Relaxed structures from a DFT study of Se on Si's site at the quadruple Shockley stacking fault (4,4) on (0001) in SiC (P63mc); 4H polytype

They can include metastable forms, forms that only their symmetry keeps from distorting, and reference structures, such as a clean host or a free molecule. Many lattices were held, and may come from another functional. Learned potentials proposed many of the starting structures, and made any amorphous part.

A periodic cell with the fault and a point defect at one site (144 C, 1 Se and 143 Si atoms), relaxed in r2SCAN:
288
Lattice="9.2277 -5.3276 0 0 10.6552 0 0 0 30.1986" pbc="T T T"
Si 7.683 -2.665 0.009
Si 6.152 -0.001 0.003
Si 9.224 0.005 0.01
Si 7.687 2.67 0.005
Si 6.145 5.332 0.003
Si 1.531 7.993 0.002
Si 4.606 7.988 0.005
C 1.161 2.88 1.734
C 9.225 -5.315 1.893
C 7.606 -2.669 1.904
C 3.115 -0.126 1.887
C 6.152 -0.002 1.902
C 9.189 0.072 1.904
C 4.739 2.689 1.888
C 7.699 2.686 1.901
C 3.061 5.321 1.893
C 6.145 5.327 1.899
C 1.533 7.995 1.899
C 4.598 7.969 1.901
Si 9.161 -3.521 2.495
Si 4.656 -0.934 2.54
Si 7.691 -0.891 2.517
Si 6.21 1.759 2.54
Si 9.218 1.807 2.529
Si 7.686 4.449 2.523
Si 1.476 4.479 2.495
Si 4.611 4.465 2.531
Si 3.064 7.099 2.522
Si 6.118 7.093 2.529
Si 1.512 9.754 2.53
Se 3.115 1.75 2.555
C 1.545 -0.893 4.415
C 4.632 -0.906 4.424
C 7.699 -0.896 4.413
C 0.009 1.772 4.401
C 6.174 1.765 4.425
C 1.544 4.43 4.401
C 4.619 4.431 4.415
C 7.696 4.435 4.413
C 0.01 7.104 4.419
C 3.08 7.096 4.413
C 6.153 7.09 4.419
C 3.133 1.74 4.55
Si 0.009 3.544 5.041
Si 6.163 3.544 5.05
Si 1.544 6.208 5.044
Si 7.697 6.21 5.044
Si 3.086 8.868 5.05
Si 6.169 -1.794 5.053
Si 1.524 0.869 5.062
Si 4.672 0.851 5.09
Si 7.711 0.877 5.053
Si 3.083 3.569 5.062
Si 4.618 6.211 5.052
Si 0.004 8.873 5.052
C 6.164 -1.788 6.945
C 1.544 0.88 6.946
C 7.704 0.878 6.945
C 0.009 3.543 6.939
C 3.083 3.546 6.947
C 6.16 3.542 6.943
C 1.546 6.208 6.939
C 4.62 6.207 6.943
C 7.698 6.207 6.939
C 0.008 8.873 6.943
C 3.086 8.873 6.943
C 4.641 0.869 6.968
Si 4.628 -0.904 7.579
Si 7.7 -0.898 7.569
Si 0.005 1.77 7.569
Si 3.09 1.765 7.566
Si 6.17 1.767 7.579
Si 1.542 4.434 7.569
Si 4.624 4.433 7.571
Si 7.698 4.433 7.568
Si 0.01 7.096 7.568
Si 3.083 7.095 7.567
Si 6.161 7.093 7.568
Si 1.546 9.757 7.571
C 4.621 -0.9 9.461
C 7.697 -0.896 9.455
C 0.006 1.769 9.454
C 3.084 1.768 9.452
C 6.163 1.77 9.461
C 1.544 4.433 9.454
C 4.62 4.432 9.455
C 7.697 4.433 9.454
C 0.008 7.097 9.454
C 3.082 7.096 9.453
C 6.158 7.095 9.454
C 1.545 9.76 9.455
Si 7.696 -2.671 10.082
Si 3.083 -0.008 10.082
Si 6.159 -0.008 10.083
Si 1.544 2.657 10.08
Si 4.621 2.656 10.082
Si 7.699 2.658 10.084
Si 0.006 5.321 10.082
Si 3.082 5.32 10.081
Si 6.159 5.32 10.082
Si 1.545 7.984 10.082
Si 4.62 7.981 10.084
Si 0.007 10.649 10.081
C 7.694 -2.669 11.967
C 3.081 -0.005 11.967
C 6.157 -0.006 11.968
C 1.543 2.658 11.966
C 4.619 2.658 11.967
C 7.696 2.659 11.969
C 0.005 5.322 11.967
C 3.081 5.322 11.967
C 6.157 5.322 11.967
C 1.543 7.986 11.967
C 4.618 7.985 11.969
C 0.005 10.65 11.967
Si 6.156 -1.781 12.594
Si 1.542 0.883 12.593
Si 4.618 0.883 12.594
Si 7.694 0.883 12.594
Si 0.004 3.546 12.593
Si 3.08 3.546 12.593
Si 6.156 3.546 12.594
Si 1.542 6.21 12.593
Si 4.618 6.21 12.594
Si 7.694 6.21 12.593
Si 0.005 8.875 12.594
Si 3.081 8.874 12.594
C 6.155 -1.779 14.479
C 1.541 0.885 14.478
C 4.617 0.885 14.479
C 7.693 0.885 14.479
C 0.003 3.548 14.478
C 3.079 3.548 14.478
C 6.155 3.548 14.479
C 1.541 6.212 14.478
C 4.617 6.212 14.479
C 7.693 6.212 14.478
C 0.003 8.876 14.479
C 3.079 8.876 14.479
Si 4.617 -0.891 15.11
Si 7.693 -0.891 15.11
Si 0.003 1.773 15.11
Si 3.079 1.773 15.11
Si 6.155 1.773 15.11
Si 1.541 4.437 15.11
Si 4.616 4.436 15.11
Si 7.693 4.436 15.11
Si 0.003 7.1 15.11
Si 3.079 7.1 15.11
Si 6.155 7.1 15.11
Si 1.541 9.764 15.11
C 6.154 -3.553 17
C 1.54 -0.889 17.001
C 4.616 -0.889 17.001
C 7.692 -0.89 17
C 0.002 1.774 17.001
C 3.078 1.774 17
C 6.154 1.774 17.001
C 1.54 4.438 17
C 4.616 4.438 17
C 7.692 4.438 17
C 0.002 7.102 17
C 3.078 7.102 17
Si 7.691 -4.441 17.625
Si 3.078 -1.777 17.625
Si 6.154 -1.777 17.625
Si 1.54 0.887 17.626
Si 4.615 0.887 17.626
Si 7.692 0.886 17.625
Si 0.002 3.55 17.625
Si 3.078 3.55 17.626
Si 6.153 3.55 17.625
Si 1.54 6.214 17.626
Si 4.616 6.214 17.625
Si 0.002 8.878 17.626
C 7.69 -4.44 19.51
C 3.076 -1.776 19.51
C 6.152 -1.776 19.51
C 1.538 0.888 19.511
C 4.614 0.888 19.511
C 7.69 0.887 19.51
C 0 3.552 19.51
C 3.076 3.551 19.511
C 6.152 3.552 19.51
C 1.539 6.215 19.511
C 4.614 6.216 19.51
C 0 8.879 19.51
Si 4.614 -2.663 20.137
Si 7.69 -2.664 20.138
Si 0 0 20.138
Si 3.076 0 20.138
Si 6.152 0 20.138
Si 1.538 2.664 20.138
Si 4.614 2.664 20.138
Si 7.689 2.663 20.137
Si 0 5.327 20.138
Si 3.077 5.328 20.138
Si 6.152 5.327 20.137
Si 1.538 7.991 20.137
C 9.226 -5.327 22.023
C 4.612 -2.661 22.022
C 7.688 -2.663 22.023
C 3.074 0.001 22.024
C 6.15 0.001 22.023
C 9.226 0.001 22.023
C 1.536 2.665 22.023
C 4.613 2.665 22.024
C 7.687 2.664 22.022
C 3.075 5.329 22.023
C 6.15 5.329 22.023
C 1.536 7.993 22.023
Si 9.226 -3.551 22.65
Si 6.149 -3.55 22.649
Si 7.688 -0.887 22.649
Si 3.074 1.777 22.649
Si 9.225 1.778 22.648
Si 7.688 4.44 22.648
Si 3.075 7.106 22.649
Si 1.536 -0.887 22.65
Si 4.612 -0.886 22.651
Si 6.15 1.777 22.651
Si 1.537 4.441 22.65
Si 4.612 4.441 22.65
C 9.224 -3.551 24.535
C 6.147 -3.549 24.533
C 1.536 -0.885 24.536
C 4.611 -0.885 24.538
C 7.686 -0.886 24.534
C 3.073 1.778 24.535
C 6.148 1.777 24.538
C 9.223 1.78 24.532
C 1.536 4.443 24.535
C 4.611 4.442 24.536
C 7.686 4.44 24.533
C 3.074 7.107 24.533
Si 3.073 -1.773 25.168
Si 6.149 -1.774 25.167
Si 9.224 -1.773 25.165
Si 1.536 0.891 25.168
Si 4.609 0.891 25.171
Si 7.687 0.89 25.167
Si 3.073 3.552 25.168
Si 6.149 3.553 25.168
Si 9.224 3.555 25.166
Si 1.534 6.222 25.161
Si 4.609 6.218 25.167
Si 7.682 6.216 25.161
C 1.532 6.228 27.046
C 7.675 6.214 27.046
C 3.073 -1.772 27.06
C 6.149 -1.774 27.059
C 9.223 -1.774 27.053
C 1.534 0.892 27.06
C 4.606 0.893 27.066
C 7.687 0.889 27.059
C 3.071 3.553 27.06
C 6.147 3.552 27.06
C 9.222 3.557 27.059
C 4.607 6.218 27.059
Si 9.211 -3.556 27.668
Si 1.533 -0.884 27.682
Si 4.613 -0.886 27.683
Si 7.689 -0.887 27.687
Si 3.066 1.782 27.698
Si 6.15 1.775 27.683
Si 9.223 1.782 27.684
Si 4.608 4.442 27.683
Si 7.683 4.444 27.683
Si 1.533 4.456 27.668
Si 3.069 7.107 27.683
Si 6.144 7.105 27.684
C 9.195 -3.566 29.532
C 1.533 4.473 29.532
C 4.614 -0.888 29.571
C 7.688 -0.888 29.575
C 3.052 1.788 29.61
C 6.151 1.774 29.571
C 9.22 1.783 29.569
C 4.609 4.441 29.572
C 7.681 4.442 29.572
C 3.069 7.107 29.572
C 6.14 7.105 29.569
C 1.533 9.768 29.572
Si 9.222 -5.32 30.193
Si 3.074 -0.006 30.182
Si 1.451 2.712 30.178
Si 4.616 2.666 30.182
Si 3.065 5.327 30.193

A periodic cell with the fault and a point defect at one site (144 C, 1 Se and 143 Si atoms), relaxed in r2SCAN:
288
Lattice="9.2277 -5.3276 0 0 10.6552 0 0 0 30.1986" pbc="T T T"
Si 7.685 -2.663 0.003
Si 6.155 0.005 -0.003
Si 4.631 2.674 0.032
Si 7.687 2.662 0.005
Si 3.081 5.328 -0.002
Si 6.149 5.326 0.005
Si 1.536 7.987 0.003
C 3.093 -0.144 1.835
C 1.422 2.751 1.835
C 7.67 -2.659 1.897
C 6.16 0.006 1.894
C 9.225 0.001 1.894
C 4.702 2.715 1.863
C 7.705 2.659 1.899
C 3.085 5.332 1.894
C 6.156 5.344 1.899
C 9.219 5.323 1.885
C 1.532 7.972 1.897
C 4.613 7.989 1.894
Si 9.188 -3.568 2.537
Si 4.659 -0.905 2.525
Si 7.692 -0.887 2.522
Si 6.139 1.793 2.511
Si 9.225 1.773 2.522
Si 4.623 4.42 2.51
Si 7.682 4.435 2.516
Si 1.546 4.488 2.525
Si 3.077 7.105 2.521
Si 6.148 7.103 2.522
Si 1.504 9.741 2.537
Se 2.633 1.52 2.719
C 6.15 -3.547 4.411
C 9.214 -3.543 4.424
C 4.616 -0.882 4.41
C 7.693 -0.885 4.411
C 6.164 1.779 4.409
C 1.545 4.439 4.41
C 4.622 4.449 4.409
C 7.693 4.441 4.41
C 0.003 7.1 4.411
C 3.08 7.105 4.411
C 1.539 9.751 4.424
C 3.103 1.791 4.584
Si 6.159 -1.776 5.046
Si 9.225 -1.773 5.05
Si 7.696 0.889 5.041
Si 9.225 3.544 5.05
Si 6.154 3.553 5.042
Si 1.541 6.222 5.046
Si 4.618 6.22 5.041
Si 7.682 6.217 5.05
Si 3.077 8.876 5.05
Si 1.506 0.87 5.063
Si 4.665 0.882 5.07
Si 3.096 3.599 5.07
C 3.078 -1.775 6.942
C 6.153 -1.776 6.939
C 7.69 0.887 6.937
C 9.225 3.549 6.942
C 0.002 3.553 6.942
C 6.151 3.551 6.939
C 1.538 6.217 6.939
C 4.614 6.216 6.937
C 7.686 6.214 6.942
C 1.525 0.88 6.957
C 4.619 0.884 6.953
C 3.075 3.558 6.953
Si 9.223 -3.553 7.572
Si 4.616 -0.893 7.571
Si 7.69 -0.887 7.565
Si 3.07 1.773 7.567
Si 6.156 1.778 7.57
Si 9.227 1.775 7.565
Si 1.535 4.443 7.571
Si 4.618 4.443 7.57
Si 7.688 4.439 7.566
Si 3.077 7.103 7.565
Si 6.15 7.103 7.565
Si 1.534 9.763 7.572
C 6.151 -3.552 9.452
C 9.225 -3.551 9.456
C 4.614 -0.89 9.455
C 7.689 -0.888 9.452
C 3.075 1.775 9.453
C 6.153 1.776 9.454
C 1.537 4.441 9.455
C 4.615 4.44 9.454
C 7.689 4.439 9.453
C 0 7.102 9.452
C 3.076 7.103 9.452
C 1.537 9.764 9.456
Si 7.688 -2.663 10.081
Si -0.001 -0.001 10.08
Si 3.075 -0.001 10.08
Si 6.152 0 10.08
Si 9.226 0 10.08
Si 1.537 2.664 10.08
Si 4.614 2.664 10.079
Si 7.69 2.664 10.08
Si 3.076 5.328 10.08
Si 6.152 5.328 10.08
Si 1.537 7.989 10.081
Si 4.613 7.99 10.08
C 4.614 -2.664 11.966
C 7.689 -2.664 11.966
C 0 0 11.966
C 3.076 0 11.966
C 6.152 0 11.966
C 1.538 2.664 11.966
C 4.614 2.664 11.965
C 7.69 2.664 11.966
C -0.001 5.327 11.966
C 3.076 5.327 11.966
C 6.152 5.328 11.966
C 1.538 7.99 11.966
Si 7.69 -4.44 12.592
Si 3.076 -1.776 12.592
Si 6.151 -1.776 12.592
Si 1.538 0.888 12.592
Si 4.614 0.888 12.591
Si 7.69 0.888 12.592
Si 0 3.551 12.592
Si 3.076 3.552 12.591
Si 6.152 3.552 12.591
Si 1.538 6.215 12.592
Si 4.614 6.215 12.592
Si 0 8.879 12.592
C 7.69 -4.44 14.477
C 3.076 -1.776 14.477
C 6.152 -1.776 14.477
C 1.538 0.888 14.477
C 4.614 0.888 14.477
C 7.69 0.888 14.477
C 0 3.552 14.477
C 3.076 3.552 14.477
C 6.152 3.552 14.477
C 1.538 6.215 14.477
C 4.614 6.215 14.477
C 0 8.879 14.477
Si 6.152 -3.552 15.108
Si 1.538 -0.888 15.108
Si 4.614 -0.888 15.108
Si 7.69 -0.888 15.108
Si 0 1.776 15.108
Si 3.076 1.776 15.108
Si 6.152 1.776 15.108
Si 1.538 4.439 15.108
Si 4.614 4.44 15.108
Si 7.69 4.44 15.108
Si 0 7.103 15.108
Si 3.076 7.103 15.108
C 6.152 -3.552 16.999
C 1.538 -0.888 16.999
C 4.614 -0.888 16.999
C 7.69 -0.888 16.999
C 0 1.776 16.999
C 3.076 1.776 16.999
C 6.152 1.776 16.999
C 1.538 4.439 16.999
C 4.614 4.439 16.999
C 7.69 4.439 16.999
C 0 7.103 16.999
C 3.076 7.103 16.999
Si 7.69 -4.44 17.623
Si 3.076 -1.776 17.623
Si 6.152 -1.776 17.623
Si 1.538 0.888 17.623
Si 4.614 0.888 17.623
Si 7.69 0.888 17.623
Si 0 3.552 17.623
Si 3.076 3.552 17.623
Si 6.152 3.552 17.623
Si 1.538 6.215 17.623
Si 4.614 6.215 17.623
Si 0 8.879 17.623
C 7.69 -4.44 19.508
C 3.076 -1.776 19.508
C 6.152 -1.776 19.508
C 1.538 0.888 19.509
C 4.614 0.888 19.509
C 7.69 0.888 19.508
C 0.001 3.552 19.508
C 3.077 3.551 19.509
C 6.152 3.552 19.508
C 1.539 6.215 19.508
C 4.614 6.215 19.508
C 0.001 8.879 19.508
Si 4.614 -2.664 20.135
Si 7.69 -2.664 20.135
Si 0 0 20.135
Si 3.076 0 20.135
Si 6.152 0 20.135
Si 1.538 2.664 20.135
Si 4.615 2.664 20.135
Si 7.69 2.664 20.135
Si 0.001 5.328 20.135
Si 3.076 5.327 20.135
Si 6.152 5.327 20.135
Si 1.538 7.991 20.135
C 4.615 -2.664 22.02
C 7.691 -2.664 22.02
C 0.001 0 22.021
C 3.077 0 22.021
C 6.152 0 22.021
C 1.539 2.664 22.021
C 4.615 2.664 22.021
C 7.69 2.664 22.02
C 0.001 5.327 22.02
C 3.077 5.327 22.021
C 6.152 5.327 22.021
C 1.539 7.992 22.02
Si 6.153 -3.552 22.646
Si 1.539 -0.888 22.647
Si 4.615 -0.888 22.647
Si 7.691 -0.888 22.646
Si 0.001 1.776 22.647
Si 3.077 1.776 22.647
Si 6.153 1.776 22.647
Si 1.539 4.44 22.647
Si 4.615 4.44 22.647
Si 7.69 4.439 22.647
Si 0.001 7.104 22.646
Si 3.077 7.103 22.646
C 6.153 -3.552 24.53
C 1.539 -0.888 24.533
C 4.615 -0.888 24.533
C 7.691 -0.888 24.53
C 0.001 1.775 24.533
C 3.077 1.776 24.533
C 6.152 1.776 24.532
C 1.539 4.44 24.533
C 4.614 4.44 24.533
C 7.69 4.439 24.532
C 0 7.104 24.53
C 3.077 7.104 24.53
Si 7.69 -4.441 25.162
Si 3.077 -1.776 25.162
Si 6.154 -1.777 25.161
Si 1.539 0.888 25.165
Si 4.614 0.889 25.164
Si 7.691 0.888 25.162
Si 0 3.552 25.162
Si 3.077 3.551 25.164
Si 6.152 3.551 25.164
Si 1.539 6.218 25.161
Si 4.615 6.216 25.162
Si 0 8.879 25.162
C 3.077 -1.776 27.053
C 6.156 -1.778 27.051
C 1.539 0.889 27.058
C 4.614 0.888 27.056
C 7.691 0.887 27.053
C 0.001 3.552 27.053
C 3.076 3.552 27.056
C 6.151 3.551 27.054
C 9.226 3.552 27.054
C 1.539 6.22 27.051
C 4.614 6.217 27.053
C 7.689 6.214 27.054
Si 6.152 -3.553 27.679
Si 9.225 -3.553 27.675
Si 4.62 -0.891 27.669
Si 7.691 -0.888 27.679
Si 3.079 1.778 27.685
Si 6.154 1.775 27.681
Si 1.538 4.446 27.669
Si 4.615 4.442 27.681
Si 7.687 4.438 27.68
Si -0.001 7.104 27.679
Si 3.077 7.105 27.679
Si 1.536 9.765 27.675
C 6.153 -3.553 29.565
C 9.224 -3.551 29.562
C 4.623 -0.893 29.551
C 7.691 -0.888 29.567
C 3.08 1.778 29.582
C 6.155 1.773 29.56
C 4.613 4.444 29.56
C 7.687 4.438 29.565
C 1.538 4.451 29.551
C 0 7.105 29.565
C 3.076 7.105 29.567
C 1.536 9.764 29.562
Si 4.616 -2.666 30.195
Si 3.086 -0.009 30.152
Si 1.535 2.677 30.152
Si -0.001 5.331 30.195
Si 9.223 5.325 30.194

A periodic cell with the fault and a point defect at one site (144 C, 1 Se and 143 Si atoms), relaxed in r2SCAN:
288
Lattice="9.2277 -5.3276 0 0 10.6552 0 0 0 30.1986" pbc="T T T"
Si 4.613 -2.663 0.016
Si 7.661 -2.629 0.037
Si 3.12 0.009 0.037
Si 6.153 0.001 0.011
Si 7.676 2.622 0.037
Si 1.568 2.698 0.037
Si 4.616 2.665 0.016
Si 0.001 5.327 0.016
Si 3.077 5.328 0.011
Si 6.109 5.336 0.037
Si 1.554 7.95 0.037
C 4.612 -2.662 1.907
C 7.685 -2.662 1.914
C 3.081 0.004 1.914
C 6.153 0 1.905
C 1.544 2.666 1.914
C 4.617 2.666 1.907
C 7.692 2.659 1.914
C 0.001 5.325 1.907
C 3.077 5.328 1.905
C 6.149 5.332 1.914
C 1.537 7.986 1.914
C 0.001 0 1.971
Si 6.15 -3.55 2.54
Si 1.52 -0.877 2.527
Si 4.615 -0.888 2.538
Si 7.69 -0.888 2.538
Si 0.001 1.755 2.527
Si 3.079 1.778 2.54
Si 6.152 1.776 2.538
Si 1.539 4.44 2.538
Si 4.614 4.44 2.538
Si 7.709 4.451 2.527
Si 0.001 7.101 2.54
Si 3.077 7.104 2.538
C 6.152 -3.551 4.422
C 1.546 -0.892 4.424
C 4.616 -0.889 4.421
C 7.69 -0.886 4.421
C 0.001 1.785 4.425
C 3.077 1.776 4.422
C 6.151 1.775 4.421
C 1.539 4.442 4.421
C 4.613 4.439 4.421
C 7.683 4.436 4.424
C 0.001 7.103 4.422
C 3.078 7.103 4.421
Si 7.694 -4.441 5.049
Si 1.536 0.887 5.049
Si 0.001 8.883 5.049
Si 3.077 -1.776 5.054
Si 6.154 -1.776 5.053
Si 4.614 0.887 5.053
Si 7.69 0.889 5.053
Si 0.001 3.553 5.054
Si 3.075 3.552 5.053
Si 6.152 3.552 5.054
Si 1.539 6.217 5.053
Si 4.615 6.215 5.053
C 7.69 -4.439 6.943
C 3.079 -1.777 6.946
C 6.153 -1.775 6.944
C 1.539 0.888 6.943
C 4.614 0.887 6.944
C 7.69 0.889 6.944
C 0.001 3.555 6.946
C 3.075 3.552 6.944
C 6.15 3.551 6.946
C 1.539 6.217 6.944
C 4.615 6.215 6.944
C 0.001 8.88 6.942
Si 6.153 -3.552 7.567
Si 1.539 -0.888 7.566
Si 4.615 -0.888 7.569
Si 7.691 -0.886 7.568
Si 0.001 1.777 7.566
Si 3.075 1.776 7.567
Si 6.151 1.776 7.569
Si 1.538 4.441 7.569
Si 4.614 4.439 7.569
Si 7.69 4.44 7.566
Si 0.001 7.105 7.567
Si 3.077 7.104 7.568
C 6.152 -3.551 9.453
C 1.538 -0.887 9.453
C 4.615 -0.887 9.454
C 7.69 -0.887 9.454
C 0 1.777 9.453
C 3.076 1.776 9.453
C 6.152 1.776 9.454
C 1.539 4.441 9.454
C 4.614 4.44 9.454
C 7.69 4.44 9.453
C 0 7.104 9.453
C 3.077 7.104 9.454
Si 4.615 -2.663 10.079
Si 7.69 -2.663 10.079
Si 0 0.001 10.078
Si 3.076 0 10.079
Si 6.152 0.001 10.08
Si 1.538 2.664 10.079
Si 4.614 2.664 10.079
Si 7.69 2.665 10.079
Si 0 5.329 10.079
Si 3.076 5.328 10.08
Si 6.152 5.328 10.079
Si 1.538 7.992 10.079
C 4.614 -2.663 11.966
C 7.69 -2.663 11.966
C 0 0.001 11.966
C 3.076 0.001 11.966
C 6.152 0.001 11.967
C 1.538 2.665 11.966
C 4.614 2.664 11.966
C 7.69 2.664 11.966
C 0 5.329 11.966
C 3.076 5.328 11.967
C 6.152 5.328 11.966
C 1.538 7.992 11.966
Si 7.69 -4.439 12.591
Si 3.076 -1.775 12.591
Si 6.152 -1.775 12.591
Si 1.538 0.889 12.591
Si 4.614 0.889 12.591
Si 7.69 0.889 12.591
Si 0 3.552 12.591
Si 3.076 3.552 12.591
Si 6.152 3.552 12.591
Si 1.538 6.216 12.591
Si 4.614 6.216 12.591
Si 0 8.88 12.591
C 7.69 -4.439 14.477
C 3.076 -1.775 14.477
C 6.152 -1.775 14.477
C 1.537 0.889 14.477
C 4.613 0.889 14.477
C 7.689 0.889 14.477
C 0 3.552 14.477
C 3.076 3.552 14.477
C 6.151 3.552 14.477
C 1.538 6.216 14.477
C 4.614 6.216 14.477
C 0 8.88 14.477
Si 6.152 -3.551 15.107
Si 1.538 -0.887 15.107
Si 4.614 -0.887 15.107
Si 7.689 -0.887 15.107
Si 0 1.776 15.107
Si 3.075 1.776 15.107
Si 6.151 1.776 15.107
Si 1.538 4.44 15.107
Si 4.614 4.44 15.107
Si 7.689 4.44 15.107
Si 0 7.104 15.107
Si 3.076 7.104 15.107
C 6.152 -3.551 16.998
C 1.538 -0.887 16.999
C 4.614 -0.887 16.999
C 7.69 -0.887 16.999
C 0 1.776 16.999
C 3.076 1.776 16.998
C 6.152 1.776 16.999
C 1.538 4.44 16.999
C 4.614 4.44 16.999
C 7.69 4.44 16.999
C 0 7.104 16.998
C 3.076 7.104 16.999
Si 7.69 -4.439 17.622
Si 3.076 -1.775 17.622
Si 6.152 -1.775 17.622
Si 1.538 0.888 17.622
Si 4.614 0.889 17.622
Si 7.69 0.889 17.622
Si 0 3.552 17.622
Si 3.076 3.552 17.622
Si 6.152 3.552 17.622
Si 1.538 6.216 17.622
Si 4.614 6.216 17.622
Si 0 8.88 17.622
C 7.69 -4.439 19.509
C 3.076 -1.775 19.508
C 6.152 -1.776 19.508
C 1.538 0.888 19.509
C 4.614 0.888 19.508
C 7.69 0.889 19.508
C 0 3.552 19.508
C 3.076 3.552 19.508
C 6.152 3.552 19.508
C 1.538 6.216 19.508
C 4.615 6.216 19.508
C 0 8.88 19.509
Si 4.614 -2.663 20.133
Si 7.69 -2.663 20.134
Si 0 0.001 20.135
Si 3.076 0 20.134
Si 6.152 0 20.132
Si 1.538 2.664 20.134
Si 4.614 2.664 20.133
Si 7.69 2.664 20.134
Si 0 5.328 20.133
Si 3.076 5.328 20.132
Si 6.152 5.328 20.134
Si 1.538 7.992 20.134
C 4.614 -2.663 22.02
C 7.69 -2.663 22.021
C 0 0 22.022
C 3.077 0 22.021
C 6.152 0 22.018
C 1.539 2.664 22.021
C 4.615 2.664 22.02
C 7.69 2.664 22.021
C 0.001 5.327 22.02
C 3.077 5.328 22.018
C 6.152 5.328 22.021
C 1.539 7.992 22.021
Si 6.151 -3.551 22.644
Si 1.539 -0.888 22.647
Si 4.615 -0.887 22.644
Si 7.689 -0.887 22.644
Si 0.001 1.777 22.647
Si 3.078 1.777 22.645
Si 6.152 1.775 22.644
Si 1.54 4.441 22.644
Si 4.613 4.44 22.644
Si 7.69 4.44 22.647
Si 0.001 7.102 22.645
Si 3.077 7.103 22.644
C 6.15 -3.55 24.53
C 1.54 -0.888 24.535
C 4.617 -0.887 24.53
C 7.688 -0.886 24.53
C 0.001 1.778 24.535
C 3.079 1.778 24.53
C 6.152 1.773 24.53
C 1.541 4.442 24.53
C 4.612 4.441 24.53
C 7.689 4.439 24.535
C 0.001 7.101 24.53
C 3.077 7.101 24.53
Si 7.685 -4.436 25.16
Si 3.083 -1.779 25.157
Si 6.153 -1.775 25.164
Si 1.544 0.892 25.16
Si 4.614 0.888 25.164
Si 7.69 0.889 25.164
Si 6.146 3.548 25.157
Si 0.001 3.56 25.157
Si 3.076 3.552 25.164
Si 1.539 6.216 25.164
Si 4.615 6.215 25.164
Si 0.001 8.873 25.16
C 3.089 -1.783 27.042
C 6.14 3.545 27.042
C 0.001 3.566 27.042
C 7.677 -4.432 27.052
C 6.154 -1.775 27.06
C 1.552 0.896 27.052
C 4.614 0.887 27.06
C 7.689 0.889 27.06
C 3.075 3.553 27.06
C 1.54 6.217 27.06
C 4.614 6.214 27.06
C 0.001 8.865 27.052
Si 1.545 -0.891 27.647
Si 0.001 1.783 27.647
Si 7.685 4.437 27.647
Si 6.148 -3.549 27.684
Si 4.616 -0.889 27.682
Si 7.691 -0.886 27.682
Si 3.081 1.779 27.684
Si 6.151 1.776 27.682
Si 1.538 4.442 27.682
Si 4.613 4.439 27.682
Si 0.001 7.099 27.684
Si 3.078 7.103 27.682
C 1.692 -0.976 29.545
C 0.001 1.953 29.545
C 7.537 4.352 29.545
C 6.156 -3.553 29.578
C 4.627 -0.892 29.572
C 7.688 -0.874 29.572
C 3.073 1.774 29.578
C 6.142 1.767 29.572
C 4.602 4.436 29.572
C 1.541 4.454 29.572
C 0.001 7.108 29.578
C 3.087 7.095 29.572
Se 0.001 0.001 29.664
